Relaxed structures from a DFT study of these cases:
- a 2-atom Mg cluster on Si(111), with one H on each top Si atom
- a single Mg adatom on Si(111), with one H on each top Si atom
- a 3-atom Mg cluster on Si(111), with one H on each top Si atom
- a 4-atom Mg cluster on Si(111), with one H on each top Si atom
- a 5-atom Mg cluster on Si(111), with one H on each top Si atom
- a 6-atom Mg cluster on Si(111), with one H on each top Si atom

They can include metastable forms and reference structures, such as a clean host or a free molecule. Learned potentials proposed many of the starting structures, and made any amorphous part.

A slab (H18Mg6Si54), relaxed in r2SCAN+rVV10 with the first 27 atoms held:
78
Lattice="11.531 0 0 -5.7655 9.9861 0 0 0 28.5" pbc="T T F"
H 1.922 1.11 2
H 5.766 1.11 2
H 9.609 1.11 2
H 0 4.438 2
H 3.844 4.438 2
H 7.687 4.438 2
H -1.922 7.767 2
H 1.922 7.767 2
H 5.766 7.767 2
Si 1.922 1.11 3.496
Si 5.766 1.11 3.496
Si 9.609 1.11 3.496
Si 0 4.438 3.496
Si 3.844 4.438 3.496
Si 7.687 4.438 3.496
Si -1.922 7.767 3.496
Si 1.922 7.767 3.496
Si 5.766 7.767 3.496
Si 0 0 4.28
Si 3.844 0 4.28
Si 7.687 0 4.28
Si -1.922 3.329 4.28
Si 1.922 3.329 4.28
Si 5.766 3.329 4.28
Si -3.844 6.657 4.28
Si 0 6.657 4.28
Si 3.844 6.657 4.28
Si 7.689 0.001 6.62
Si -1.92 3.325 6.626
Si 1.923 3.328 6.631
Si 5.769 3.331 6.633
Si -3.845 6.659 6.63
Si 0.005 6.657 6.624
Si 3.848 6.654 6.623
Si -5.76 9.985 6.624
Si -1.923 9.984 6.632
Si 0.001 2.215 7.414
Si 3.848 2.218 7.417
Si 7.69 2.216 7.413
Si -1.919 5.547 7.398
Si 1.927 5.549 7.411
Si 5.766 5.55 7.427
Si -3.844 8.875 7.428
Si 0.005 8.876 7.403
Si 3.845 8.876 7.388
Si -1.913 5.545 9.744
Si 3.845 8.875 9.725
Si 0.001 2.212 9.767
Si 3.849 2.218 9.771
Si 7.696 2.212 9.766
Si 1.929 5.552 9.762
Si 5.768 5.555 9.788
Si -3.844 8.874 9.789
Si 0.012 8.874 9.751
Si 1.927 1.113 10.535
Si 5.772 1.102 10.524
Si 9.613 1.091 10.519
Si 0.003 4.438 10.501
Si 3.844 4.436 10.536
Si 7.702 4.438 10.504
Si -1.909 7.758 10.503
Si 1.936 7.773 10.516
Si 5.75 7.779 10.534
H 1.921 1.134 12.037
H 5.778 1.085 12.024
H 9.617 1.052 12.016
H 0.022 4.439 12.026
H 3.817 4.431 12.036
H 7.77 4.408 12.029
H -1.794 7.745 12.027
H 1.957 7.791 12.014
H 5.709 7.811 12.03
Mg -3.635 6.464 13.709
Mg -1.942 3.631 13.818
Mg -0.337 6.561 13.847
Mg 6.515 3.744 13.976
Mg -2.078 9.088 13.988
Mg 1.099 3.863 14.076

A slab (H18Mg6Si54), relaxed in r2SCAN+rVV10 with the first 27 atoms held:
78
Lattice="11.531 0 0 -5.7655 9.9861 0 0 0 28.5" pbc="T T F"
H 1.922 1.11 2
H 5.766 1.11 2
H 9.609 1.11 2
H 0 4.438 2
H 3.844 4.438 2
H 7.687 4.438 2
H -1.922 7.767 2
H 1.922 7.767 2
H 5.766 7.767 2
Si 1.922 1.11 3.496
Si 5.766 1.11 3.496
Si 9.609 1.11 3.496
Si 0 4.438 3.496
Si 3.844 4.438 3.496
Si 7.687 4.438 3.496
Si -1.922 7.767 3.496
Si 1.922 7.767 3.496
Si 5.766 7.767 3.496
Si 0 0 4.28
Si 3.844 0 4.28
Si 7.687 0 4.28
Si -1.922 3.329 4.28
Si 1.922 3.329 4.28
Si 5.766 3.329 4.28
Si -3.844 6.657 4.28
Si 0 6.657 4.28
Si 3.844 6.657 4.28
Si -1.918 3.328 6.613
Si 1.924 3.325 6.632
Si 5.762 3.32 6.62
Si -3.847 6.662 6.633
Si -0.003 6.664 6.631
Si 3.837 6.655 6.629
Si -5.761 9.979 6.633
Si -1.926 9.973 6.643
Si 1.912 9.985 6.622
Si -0.004 2.215 7.401
Si 3.846 2.21 7.416
Si 7.694 2.22 7.378
Si -1.924 5.542 7.388
Si 1.914 5.546 7.416
Si 5.762 5.539 7.394
Si 0.001 8.876 7.443
Si 3.835 8.88 7.401
Si -3.851 8.871 7.463
Si -0.018 2.224 9.749
Si 7.692 2.228 9.715
Si 5.758 5.526 9.736
Si -1.936 5.551 9.725
Si 3.821 8.883 9.747
Si 3.848 2.226 9.769
Si 1.902 5.538 9.768
Si -3.849 8.856 9.848
Si -0.051 8.87 9.836
Si 1.916 1.13 10.504
Si 5.784 1.137 10.524
Si 9.594 1.113 10.51
Si -0.029 4.438 10.522
Si 3.833 4.444 10.527
Si 7.687 4.434 10.503
Si 5.72 7.737 10.494
Si 1.909 7.762 10.52
Si -1.947 7.729 10.627
H 9.576 1.117 12.012
H 1.831 1.246 12.025
H 5.883 1.262 12.017
H -0.04 4.429 12.021
H 3.847 4.449 12.025
H 7.687 4.422 12.002
H 5.609 7.633 12.008
H 1.931 7.77 12.033
H -1.905 7.193 12.108
Mg -0.348 8.729 12.971
Mg -3.202 9.663 13.322
Mg 6.332 7.306 14.154
Mg -2.151 6.986 14.409
Mg 11.304 0.119 14.548
Mg -3.835 8.877 16.351

A slab (H18Mg6Si54), relaxed in r2SCAN+rVV10 with the first 27 atoms held:
78
Lattice="11.531 0 0 -5.7655 9.9861 0 0 0 28.5" pbc="T T F"
H 1.922 1.11 2
H 5.766 1.11 2
H 9.609 1.11 2
H 0 4.438 2
H 3.844 4.438 2
H 7.687 4.438 2
H -1.922 7.767 2
H 1.922 7.767 2
H 5.766 7.767 2
Si 1.922 1.11 3.496
Si 5.766 1.11 3.496
Si 9.609 1.11 3.496
Si 0 4.438 3.496
Si 3.844 4.438 3.496
Si 7.687 4.438 3.496
Si -1.922 7.767 3.496
Si 1.922 7.767 3.496
Si 5.766 7.767 3.496
Si 0 0 4.28
Si 3.844 0 4.28
Si 7.687 0 4.28
Si -1.922 3.329 4.28
Si 1.922 3.329 4.28
Si 5.766 3.329 4.28
Si -3.844 6.657 4.28
Si 0 6.657 4.28
Si 3.844 6.657 4.28
Si 0 0.001 6.629
Si 3.841 -0.001 6.628
Si 7.686 0.004 6.635
Si 1.918 3.329 6.623
Si 5.767 3.323 6.634
Si 9.604 3.323 6.635
Si 0 6.653 6.621
Si 3.844 6.652 6.618
Si 7.686 6.656 6.63
Si 0 2.221 7.416
Si 3.838 2.22 7.41
Si -1.919 5.545 7.406
Si 1.923 5.548 7.399
Si 5.762 5.544 7.407
Si -3.846 8.875 7.414
Si -0.001 8.871 7.402
Si 3.843 8.868 7.395
Si 7.684 2.218 7.452
Si 1.926 5.551 9.744
Si -0.004 8.861 9.747
Si 3.841 8.854 9.737
Si 0.003 2.221 9.769
Si 3.829 2.216 9.757
Si 7.683 2.194 9.834
Si 5.745 5.549 9.756
Si -1.905 5.553 9.755
Si -3.849 8.873 9.766
Si 1.917 1.103 10.533
Si 5.727 1.082 10.518
Si 9.636 1.076 10.514
Si 0.013 4.444 10.521
Si 3.831 4.432 10.522
Si 7.69 4.46 10.488
Si -1.927 7.767 10.527
Si 1.919 7.762 10.519
Si 5.761 7.762 10.528
H 9.7 0.906 12.029
H 5.631 0.984 12.032
H 1.911 1.105 12.03
H 3.826 4.434 12.024
H 0.034 4.468 12.019
H 7.66 4.548 12.007
H -1.918 7.761 12.024
H 1.922 7.762 12.019
H 5.747 7.76 12.025
Mg 7.911 2.68 13.134
Mg -0.748 2.408 14.278
Mg 3.344 9.916 14.261
Mg 5.966 0.458 14.466
Mg 5.289 3.365 14.611
Mg 7.939 2.17 16.122

A slab (H18Mg6Si54), relaxed in PBEsol with the first 27 atoms held:
78
Lattice="11.531 0 0 -5.7655 9.9861 0 0 0 28.5" pbc="T T F"
H 1.922 1.11 2
H 5.766 1.11 2
H 9.609 1.11 2
H 0 4.438 2
H 3.844 4.438 2
H 7.687 4.438 2
H -1.922 7.767 2
H 1.922 7.767 2
H 5.766 7.767 2
Si 1.922 1.11 3.496
Si 5.766 1.11 3.496
Si 9.609 1.11 3.496
Si 0 4.438 3.496
Si 3.844 4.438 3.496
Si 7.687 4.438 3.496
Si -1.922 7.767 3.496
Si 1.922 7.767 3.496
Si 5.766 7.767 3.496
Si 0 0 4.28
Si 3.844 0 4.28
Si 7.687 0 4.28
Si -1.922 3.329 4.28
Si 1.922 3.329 4.28
Si 5.766 3.329 4.28
Si -3.844 6.657 4.28
Si 0 6.657 4.28
Si 3.844 6.657 4.28
Si 0.003 -0.001 6.624
Si 7.689 0 6.618
Si 1.921 3.329 6.63
Si 5.766 3.331 6.63
Si 9.61 3.323 6.624
Si 0.006 6.66 6.623
Si 3.846 6.656 6.623
Si 7.683 6.66 6.627
Si -1.924 9.985 6.63
Si 0 2.216 7.414
Si 3.844 2.219 7.413
Si 7.688 2.215 7.405
Si -1.92 5.548 7.381
Si 1.925 5.55 7.41
Si 5.764 5.55 7.419
Si -3.846 8.877 7.421
Si 0.005 8.879 7.403
Si 3.844 8.877 7.391
Si -1.92 5.548 9.722
Si 3.84 8.877 9.733
Si -0.002 2.212 9.767
Si 3.845 2.219 9.764
Si 7.69 2.208 9.755
Si 1.928 5.554 9.762
Si 5.761 5.555 9.775
Si -3.851 8.878 9.778
Si 0.009 8.879 9.752
Si 1.925 1.114 10.533
Si 5.765 1.109 10.525
Si 9.607 1.099 10.517
Si -0.006 4.444 10.482
Si 3.842 4.435 10.532
Si 7.698 4.438 10.474
Si -1.915 7.758 10.478
Si 1.928 7.772 10.516
Si 5.751 7.776 10.526
H 5.763 1.11 12.042
H 9.602 1.088 12.03
H 3.834 4.425 12.048
H 7.752 4.407 12.014
H -0.016 4.457 12.021
H -1.816 7.737 12.017
H 1.932 7.78 12.029
H 5.723 7.791 12.038
H 1.933 1.124 12.05
Mg -3.628 6.494 13.413
Mg -1.959 3.65 13.549
Mg -0.333 6.543 13.587
Mg 6.488 3.786 13.867
Mg -2.051 9.106 13.875
Mg 1.095 3.826 13.951

A slab (H18Mg6Si54), relaxed in rev-vdW-DF2 with the first 27 atoms held:
78
Lattice="11.531 0 0 -5.7655 9.9861 0 0 0 28.5" pbc="T T F"
H 1.922 1.11 2
H 5.766 1.11 2
H 9.609 1.11 2
H 0 4.438 2
H 3.844 4.438 2
H 7.687 4.438 2
H -1.922 7.767 2
H 1.922 7.767 2
H 5.766 7.767 2
Si 1.922 1.11 3.496
Si 5.766 1.11 3.496
Si 9.609 1.11 3.496
Si 0 4.438 3.496
Si 3.844 4.438 3.496
Si 7.687 4.438 3.496
Si -1.922 7.767 3.496
Si 1.922 7.767 3.496
Si 5.766 7.767 3.496
Si 0 0 4.28
Si 3.844 0 4.28
Si 7.687 0 4.28
Si -1.922 3.329 4.28
Si 1.922 3.329 4.28
Si 5.766 3.329 4.28
Si -3.844 6.657 4.28
Si 0 6.657 4.28
Si 3.844 6.657 4.28
Si 0.003 -0.001 6.634
Si 3.842 -0.001 6.642
Si 7.686 0.001 6.63
Si -1.922 3.328 6.636
Si 1.921 3.329 6.641
Si 5.765 3.329 6.642
Si -3.845 6.658 6.639
Si 0.001 6.659 6.636
Si 3.845 6.655 6.634
Si -0.003 2.217 7.432
Si 3.842 2.219 7.437
Si 7.688 2.217 7.429
Si -1.921 5.548 7.424
Si 5.766 5.55 7.439
Si 1.923 5.551 7.431
Si -3.845 8.875 7.441
Si 0.003 8.878 7.428
Si 3.843 8.877 7.409
Si -0.007 2.213 9.793
Si 3.843 2.219 9.799
Si 7.688 2.212 9.788
Si -1.924 5.548 9.783
Si 1.924 5.555 9.791
Si 5.761 5.554 9.804
Si -3.853 8.877 9.808
Si 0.004 8.877 9.786
Si 3.838 8.879 9.758
Si -0.002 4.44 10.539
Si 7.691 4.436 10.544
Si -1.918 7.764 10.546
Si 1.918 1.114 10.57
Si 5.764 1.108 10.566
Si 9.606 1.096 10.557
Si 3.839 4.439 10.569
Si 1.93 7.775 10.556
Si 5.745 7.777 10.562
H 1.922 1.117 12.082
H 5.762 1.11 12.078
H 9.602 1.074 12.067
H 0.03 4.421 12.066
H 3.836 4.438 12.08
H 7.679 4.404 12.074
H -1.86 7.795 12.075
H 1.947 7.787 12.065
H 5.703 7.795 12.07
Mg -3.694 6.508 13.749
Mg -1.985 3.629 13.817
Mg -0.343 6.582 13.836
Mg 6.427 3.753 14.134
Mg -2.089 9.16 14.128
Mg 1.11 3.834 14.18

A slab (H18Mg6Si54), relaxed in PBEsol with the first 27 atoms held:
78
Lattice="11.531 0 0 -5.7655 9.9861 0 0 0 28.5" pbc="T T F"
H 1.922 1.11 2
H 5.766 1.11 2
H 9.609 1.11 2
H 0 4.438 2
H 3.844 4.438 2
H 7.687 4.438 2
H -1.922 7.767 2
H 1.922 7.767 2
H 5.766 7.767 2
Si 1.922 1.11 3.496
Si 5.766 1.11 3.496
Si 9.609 1.11 3.496
Si 0 4.438 3.496
Si 3.844 4.438 3.496
Si 7.687 4.438 3.496
Si -1.922 7.767 3.496
Si 1.922 7.767 3.496
Si 5.766 7.767 3.496
Si 0 0 4.28
Si 3.844 0 4.28
Si 7.687 0 4.28
Si -1.922 3.329 4.28
Si 1.922 3.329 4.28
Si 5.766 3.329 4.28
Si -3.844 6.657 4.28
Si 0 6.657 4.28
Si 3.844 6.657 4.28
Si -1.917 3.325 6.609
Si 1.923 3.325 6.632
Si 5.763 3.312 6.612
Si -3.847 6.665 6.63
Si -0.003 6.662 6.628
Si 3.835 6.656 6.627
Si -5.761 9.977 6.631
Si -1.93 9.971 6.639
Si 1.914 9.984 6.619
Si -0.004 2.212 7.395
Si 3.846 2.207 7.408
Si 7.695 2.218 7.373
Si -1.926 5.54 7.375
Si 1.913 5.547 7.417
Si 5.761 5.532 7.367
Si -0.001 8.876 7.428
Si 3.837 8.879 7.401
Si -3.852 8.871 7.467
Si -0.017 2.221 9.74
Si 7.689 2.227 9.711
Si -1.94 5.544 9.707
Si 5.757 5.513 9.697
Si 3.825 8.875 9.749
Si 3.848 2.224 9.758
Si 1.901 5.538 9.773
Si -0.058 8.858 9.809
Si -3.847 8.835 9.86
Si 1.916 1.126 10.502
Si 5.78 1.123 10.501
Si 9.594 1.11 10.497
Si -0.034 4.434 10.511
Si 3.839 4.442 10.511
Si 7.681 4.435 10.487
Si 5.719 7.709 10.487
Si 1.903 7.768 10.516
Si -1.937 7.708 10.64
H 9.594 1.1 12.022
H 5.882 1.212 12.017
H 1.845 1.273 12.027
H -0.059 4.428 12.02
H 3.878 4.449 12.02
H 7.667 4.455 12.001
H 5.589 7.498 12.004
H 1.902 7.807 12.041
H -1.845 7.129 12.119
Mg -0.398 8.921 12.902
Mg -3.379 9.375 12.932
Mg 5.223 9.503 13.714
Mg 6.446 6.824 14.078
Mg -2.082 7.109 14.437
Mg -4.164 9.013 15.998

A slab (H18Mg6Si54), relaxed in rev-vdW-DF2 with the first 27 atoms held:
78
Lattice="11.531 0 0 -5.7655 9.9861 0 0 0 28.5" pbc="T T F"
H 1.922 1.11 2
H 5.766 1.11 2
H 9.609 1.11 2
H 0 4.438 2
H 3.844 4.438 2
H 7.687 4.438 2
H -1.922 7.767 2
H 1.922 7.767 2
H 5.766 7.767 2
Si 1.922 1.11 3.496
Si 5.766 1.11 3.496
Si 9.609 1.11 3.496
Si 0 4.438 3.496
Si 3.844 4.438 3.496
Si 7.687 4.438 3.496
Si -1.922 7.767 3.496
Si 1.922 7.767 3.496
Si 5.766 7.767 3.496
Si 0 0 4.28
Si 3.844 0 4.28
Si 7.687 0 4.28
Si -1.922 3.329 4.28
Si 1.922 3.329 4.28
Si 5.766 3.329 4.28
Si -3.844 6.657 4.28
Si 0 6.657 4.28
Si 3.844 6.657 4.28
Si 7.68 -0.001 6.632
Si 1.921 3.328 6.641
Si 5.764 3.323 6.632
Si 9.611 3.323 6.629
Si -3.845 6.657 6.639
Si 0 6.66 6.639
Si 3.841 6.656 6.636
Si -5.763 9.982 6.639
Si -1.924 9.981 6.642
Si -0.002 2.215 7.43
Si 3.843 2.215 7.431
Si 7.69 2.218 7.417
Si -1.922 5.54 7.414
Si 1.92 5.549 7.435
Si 5.764 5.541 7.419
Si -3.844 8.874 7.449
Si -0.002 8.877 7.447
Si 3.837 8.88 7.417
Si -0.008 2.22 9.79
Si 3.848 2.221 9.79
Si 7.693 2.223 9.769
Si -1.921 5.534 9.764
Si 1.919 5.543 9.796
Si 5.764 5.534 9.771
Si -3.841 8.864 9.82
Si 0.001 8.877 9.82
Si 3.834 8.88 9.768
Si 1.921 1.116 10.547
Si 7.689 4.436 10.549
Si 5.743 7.753 10.518
Si 5.777 1.125 10.555
Si 9.602 1.107 10.553
Si -0.004 4.436 10.564
Si 3.843 4.437 10.56
Si -1.916 7.738 10.56
Si 1.93 7.764 10.564
H 5.689 7.693 12.039
H 1.917 1.121 12.072
H 9.594 1.092 12.064
H 5.801 1.158 12.065
H -0.022 4.442 12.072
H 3.856 4.443 12.069
H 7.696 4.44 12.06
H -1.906 7.572 12.081
H 1.953 7.772 12.076
Mg -3.545 9.249 13.747
Mg -0.409 8.893 13.971
Mg 6.057 6.665 14.242
Mg -2.243 6.393 14.373
Mg 4.998 9.544 14.752
Mg -4.167 8.141 16.636
